Relaxed point defects in BaTiGeSi2O9 (Ama2)

Each is one defect in a periodic cell, named by the atoms that it adds and removes. Nearby atoms may have rearranged, and its site needn't be the most stable one. Unless it was free, the lattice is the bulk crystal's, which may come from another functional.

One O vacancy (Ba6Ge6O53Si12Ti6), relaxed in r2SCAN:
83
Lattice="0 9.9557 -5.8826 0 19.9115 0 9.925 -6.6372 0" pbc="T T T"
Ba 9.888 9.946 -5.857
Ba 0.052 29.769 -5.855
Ba 5.034 23.228 -5.836
Ge 7.43 7.068 -5.689
Ge 7.451 13.744 -5.681
Ge 2.443 19.439 -5.704
Ge 7.44 20.371 -5.712
Ge 2.501 26.052 -5.714
O 2.488 14.454 -5.165
O 7.444 18.705 -5.151
O 7.373 5.409 -5.115
O 2.472 7.805 -5.14
O 7.498 12.081 -5.11
O 2.374 21.096 -5.103
O 2.374 11.699 -4.393
O 7.468 8.165 -4.298
O 7.574 14.811 -4.268
O 2.492 18.343 -4.304
O 7.381 21.445 -4.297
O 2.45 24.967 -4.311
Si 2.485 8.326 -3.569
Si 2.463 14.935 -3.61
Si 7.381 18.19 -3.595
O 8.808 4.048 -3.462
Si 7.426 4.885 -3.54
Si 7.453 11.554 -3.547
O 6.042 17.32 -3.486
Si 2.503 21.599 -3.533
O 3.873 22.426 -3.461
O 6.098 4.016 -3.366
O 1.113 9.151 -3.431
O 3.832 9.193 -3.45
O 6.091 10.706 -3.442
O 8.792 10.671 -3.404
O 1.122 15.835 -3.439
O 3.823 15.788 -3.39
O 8.743 17.31 -3.43
O 1.173 22.484 -3.3
Si 2.449 12.025 -2.794
Si 7.406 1.187 -2.688
Si 2.469 5.41 -2.709
Si 7.435 7.825 -2.687
Si 7.533 14.47 -2.662
Si 2.486 18.666 -2.694
O 7.43 -0.459 -2.572
O 2.513 7.046 -2.558
O 2.402 13.66 -2.589
O 7.457 6.186 -2.548
O 7.485 12.831 -2.523
O 2.489 20.308 -2.529
Ti 9.905 3.289 -2.055
Ti 4.946 9.968 -2.06
Ti 4.968 16.554 -2.053
Ti 9.865 16.668 -2.114
O 8.753 1.709 -1.975
Ti 4.904 3.253 -1.951
O 1.093 4.94 -1.987
O 3.786 4.864 -1.977
O 6.09 8.357 -1.977
O 1.154 11.474 -1.979
O 3.806 11.531 -2.05
O 6.195 15.032 -1.957
Ti 0.011 16.554 -2.05
O 3.816 18.135 -1.954
O 1.144 18.155 -1.959
O 6.083 1.678 -1.909
O 8.774 8.348 -1.944
O 8.881 14.978 -1.906
O 6.048 -2.388 -0.699
O 3.813 2.427 -0.688
O 8.857 4.222 -0.7
O 3.892 9.081 -0.661
O 6.012 10.863 -0.682
O 1.072 15.649 -0.68
O 8.945 -2.527 -0.59
O 5.972 4.202 -0.574
O 1.006 9.007 -0.642
O 8.909 10.847 -0.619
O 3.97 15.66 -0.62
Ba 0.066 13.216 -0.111
Ba 4.881 0.03 -0.009
Ge 2.159 2.834 -0.027
Ba 4.843 6.592 -0.044
